Relaxed structures: Pnnm RuAs2(101) on Fd-3m Si(100)

2 cells of RuAs2(101) on 5 of Si(100), with [11-1] along [01-3]; the film is strained by −1.9% and −2.0% in the plane and +0.7% along its normal. The learned potential PET-MAD placed the film on the substrate, for up to three pairs of terminations. DFT then relaxed up to 6 Å on each side of the interface, with the rest of the substrate held and the rest of the film rigid, and the same atoms of each slab alone.

The interface (72 As, 10 H, 36 Ru and 85 Si atoms), relaxed in r2SCAN+rVV10:
203
Lattice="3.8403 7.6806 0 -7.6806 3.8403 0 0 0 60.48" pbc="T T F"
H -1.918 1.659 6.96
H -5.758 5.5 6.96
H -1.918 5.5 6.96
H 1.923 5.5 6.96
H -1.918 9.34 6.96
H -5.766 3.691 8.11
H -1.926 3.691 8.11
H -5.766 7.531 8.11
H -1.926 7.531 8.11
H 1.915 7.531 8.11
Si -1.92 2.223 8.333
Si -5.761 6.063 8.333
Si -1.92 6.063 8.333
Si 1.92 6.063 8.333
Si -1.92 9.904 8.333
Si -0.001 1.895 9.624
Si -3.842 5.736 9.624
Si -0.001 5.736 9.624
Si -3.842 9.576 9.624
Si -0.001 9.576 9.624
Si -3.84 3.818 10.981
Si 0 3.818 10.981
Si -3.84 7.658 10.981
Si 0 7.658 10.981
Si -3.84 11.498 10.981
Si -5.761 3.842 12.337
Si -1.921 3.842 12.337
Si 1.92 3.842 12.337
Si -1.921 7.683 12.337
Si 1.92 7.683 12.337
Si -1.92 1.92 13.692
Si -5.76 5.76 13.692
Si -1.92 5.76 13.692
Si 1.92 5.76 13.692
Si -1.92 9.601 13.692
Si -3.84 1.92 15.049
Si 0 1.92 15.049
Si -3.84 5.76 15.049
Si 0 5.76 15.049
Si -3.84 9.601 15.049
Si 0 0 16.407
Si -3.84 3.84 16.407
Si 0 3.84 16.407
Si -3.84 7.681 16.407
Si 0 7.681 16.407
Si -5.76 3.84 17.765
Si -1.92 3.84 17.765
Si 1.92 3.84 17.765
Si -1.92 7.681 17.765
Si 1.92 7.681 17.765
Si -1.92 1.92 19.123
Si -5.76 5.76 19.123
Si -1.92 5.76 19.123
Si 1.92 5.76 19.123
Si -1.92 9.601 19.123
Si -3.84 1.92 20.48
Si 0 1.92 20.48
Si -3.84 5.76 20.48
Si 0 5.76 20.48
Si -3.84 9.601 20.48
Si 0 0 21.838
Si -3.84 3.84 21.838
Si 0 3.84 21.838
Si -3.84 7.681 21.838
Si 0 7.681 21.838
Si -5.76 3.84 23.196
Si -1.92 3.84 23.196
Si 1.92 3.84 23.196
Si -1.92 7.681 23.196
Si 1.92 7.681 23.196
Si -1.92 1.92 24.554
Si -5.76 5.76 24.554
Si -1.92 5.76 24.554
Si 1.92 5.76 24.554
Si -1.92 9.601 24.554
Si -0.023 1.981 25.898
Si -3.826 5.665 25.905
Si -0.001 5.808 25.926
Si -3.86 9.528 25.873
Si -3.809 1.937 25.964
Si 3.776 7.666 27.103
Si -3.805 7.574 27.212
Si -0.01 3.913 27.298
Si 0.047 7.71 27.342
Si -3.844 3.82 27.412
Si -5.948 3.782 28.523
Si -5.722 7.507 28.553
Si -1.911 7.784 28.609
Si 2.015 7.649 28.68
Si -1.893 4.005 28.822
Si -1.118 2.001 29.802
Si 2.564 5.559 29.753
Si -6.407 5.626 29.86
Si -2.394 9.62 29.983
Si -1.779 6.048 30.162
As -4.494 3.102 31.453
As -3.897 6.47 31.453
As 1.266 5.09 31.614
As 1.623 8.341 31.585
Ru -2.052 3.07 31.905
Ru -3.939 8.967 31.914
Ru -5.829 5.08 32.1
Ru -0.203 6.915 32.098
As 0.326 3.006 32.419
As -3.863 11.3 32.418
As -1.576 8.823 32.481
As -2.046 5.488 32.638
As -2.547 2.06 34.15
As -4.46 7.844 34.115
As -4.851 4.467 34.219
As 0.89 6.401 34.217
Ru -4.41 10.209 34.639
Ru -2.49 4.405 34.714
Ru -6.317 6.389 34.654
Ru -0.583 8.276 34.683
As -0.501 1.076 35.102
As -0.125 4.388 35.135
As -2.446 6.84 35.139
As -2.054 10.159 35.127
As -2.994 3.395 36.833
As -5.295 5.832 36.833
As 0.465 7.752 36.833
As -4.915 9.155 36.833
Ru 0.903 3.865 37.298
Ru -2.936 5.784 37.298
Ru 2.824 7.704 37.298
Ru -1.017 9.625 37.298
As -0.959 2.411 37.763
As -6.331 3.827 37.761
As -0.571 5.747 37.761
As -2.879 8.171 37.763
As -3.442 4.737 39.471
As 2.319 6.657 39.471
As -5.743 7.174 39.471
As 0.018 9.095 39.471
Ru -1.463 1.366 39.936
Ru -5.305 3.287 39.936
Ru 0.456 5.207 39.936
Ru -3.384 7.126 39.936
As -1.406 3.753 40.401
As -6.779 5.169 40.399
As -1.018 7.089 40.399
As -3.326 9.514 40.401
As -4.27 2.756 42.109
As 1.491 4.677 42.109
As -3.889 6.079 42.109
As 1.871 8 42.109
Ru -1.911 2.708 42.574
Ru -5.752 4.629 42.574
Ru 0.008 6.549 42.574
Ru -3.831 8.469 42.574
As 0.454 2.671 43.037
As -1.854 5.096 43.039
As -1.466 8.431 43.037
As -3.774 10.856 43.039
As -2.417 1.661 44.747
As -4.717 4.099 44.746
As 1.043 6.019 44.746
As -4.337 7.422 44.747
Ru -2.358 4.051 45.212
Ru -6.2 5.971 45.212
Ru -0.439 7.892 45.212
Ru -4.278 9.811 45.212
As -0.381 0.678 45.677
As 0.007 4.013 45.675
As -2.301 6.438 45.677
As -1.913 9.774 45.675
As -2.864 3.004 47.384
As -5.165 5.441 47.384
As 0.596 7.361 47.384
As -4.784 8.764 47.384
Ru 1.033 3.474 47.85
Ru -2.806 5.393 47.85
Ru 2.955 7.313 47.85
Ru -0.887 9.234 47.85
As -0.828 2.02 48.314
As -6.201 3.436 48.313
As -0.441 5.356 48.313
As -2.749 7.78 48.314
As -3.334 4.38 50.042
As 2.426 6.3 50.042
As -5.616 6.823 50.043
As 0.144 8.743 50.043
Ru -1.346 0.982 50.458
Ru -5.169 2.91 50.457
Ru 0.591 4.83 50.457
Ru -3.266 6.742 50.458
As -1.274 3.382 50.91
As -6.664 4.79 50.914
As -0.904 6.71 50.914
As -3.194 9.143 50.91
As -4.164 2.475 52.877
As 1.597 4.395 52.877
As -3.81 5.789 52.87
As 1.951 7.709 52.87
Ru -1.75 2.408 52.987
Ru -5.703 4.295 52.991
Ru 0.057 6.215 52.991
Ru -3.67 8.168 52.987
As 0.555 2.291 53.533
As -1.715 4.733 53.526
As -1.365 8.051 53.533
As -3.635 10.494 53.526

The strained slab of Pnnm RuAs2(101) alone (72 As and 36 Ru atoms), relaxed in r2SCAN+rVV10:
108
Lattice="3.8403 7.6806 0 -7.6806 3.8403 0 0 0 35.84" pbc="T T F"
As -4.398 3.071 6.961
As 1.362 4.992 6.961
As -4.047 6.388 6.958
As 1.714 8.309 6.957
Ru -2.091 2.954 7.468
Ru -5.822 4.911 7.469
Ru -0.062 6.832 7.469
Ru -4.012 8.714 7.469
As 0.32 2.905 7.712
As -1.961 5.345 7.712
As -1.601 8.666 7.712
As -3.881 11.105 7.711
As -2.566 1.994 9.562
As -4.867 4.427 9.563
As 0.893 6.347 9.563
As -4.487 7.754 9.562
Ru -2.502 4.405 10.016
Ru -6.365 6.318 10.015
Ru -0.605 8.239 10.015
Ru -4.423 10.165 10.016
As -0.525 1.01 10.466
As -0.15 4.335 10.466
As -2.445 6.77 10.466
As -2.071 10.096 10.466
As -3.017 3.346 12.181
As -5.317 5.783 12.181
As 0.443 7.704 12.181
As -4.937 9.106 12.181
Ru 0.881 3.816 12.646
Ru -2.958 5.735 12.646
Ru 2.802 7.655 12.646
Ru -1.039 9.576 12.646
As -0.981 2.362 13.111
As -6.354 3.778 13.109
As -0.593 5.698 13.109
As -2.901 8.123 13.111
As -3.464 4.688 14.819
As 2.296 6.608 14.819
As -5.765 7.126 14.818
As -0.004 9.046 14.818
Ru -1.486 1.317 15.284
Ru -5.327 3.238 15.284
Ru 0.433 5.158 15.284
Ru -3.406 7.077 15.284
As -1.428 3.705 15.749
As -6.801 5.12 15.747
As -1.041 7.04 15.747
As -3.349 9.465 15.749
As -4.292 2.708 17.456
As 1.468 4.628 17.456
As -3.911 6.031 17.456
As 1.849 7.951 17.456
Ru -1.933 2.659 17.922
Ru -5.775 4.58 17.921
Ru -0.014 6.5 17.921
Ru -3.853 8.42 17.922
As 0.432 2.622 18.384
As -1.876 5.047 18.386
As -1.488 8.383 18.384
As -3.796 10.807 18.386
As -2.439 1.613 20.094
As -4.74 4.05 20.094
As 1.021 5.97 20.094
As -4.359 7.373 20.094
Ru -2.381 4.002 20.56
Ru -6.222 5.923 20.559
Ru -0.462 7.843 20.559
Ru -4.301 9.762 20.56
As -0.403 0.629 21.024
As -0.015 3.965 21.022
As -2.323 6.389 21.024
As -1.936 9.725 21.022
As -2.886 2.955 22.732
As -5.187 5.392 22.732
As 0.573 7.312 22.732
As -4.806 8.715 22.732
Ru 1.011 3.425 23.197
Ru -2.828 5.344 23.197
Ru 2.932 7.264 23.197
Ru -0.909 9.185 23.197
As -0.851 1.971 23.662
As -6.223 3.387 23.66
As -0.463 5.307 23.66
As -2.771 7.732 23.662
As -3.357 4.331 25.389
As 2.404 6.252 25.389
As -5.638 6.774 25.39
As 0.122 8.694 25.39
Ru -1.368 0.933 25.806
Ru -5.192 2.861 25.805
Ru 0.569 4.781 25.805
Ru -3.288 6.694 25.806
As -1.296 3.333 26.258
As -6.686 4.741 26.261
As -0.926 6.661 26.261
As -3.217 9.094 26.258
As -4.186 2.426 28.224
As 1.574 4.346 28.224
As -3.832 5.74 28.218
As 1.929 7.66 28.218
Ru -1.772 2.359 28.334
Ru -5.726 4.246 28.338
Ru 0.035 6.166 28.338
Ru -3.692 8.119 28.334
As 0.533 2.242 28.88
As -1.737 4.684 28.874
As -1.387 8.002 28.88
As -3.657 10.445 28.874
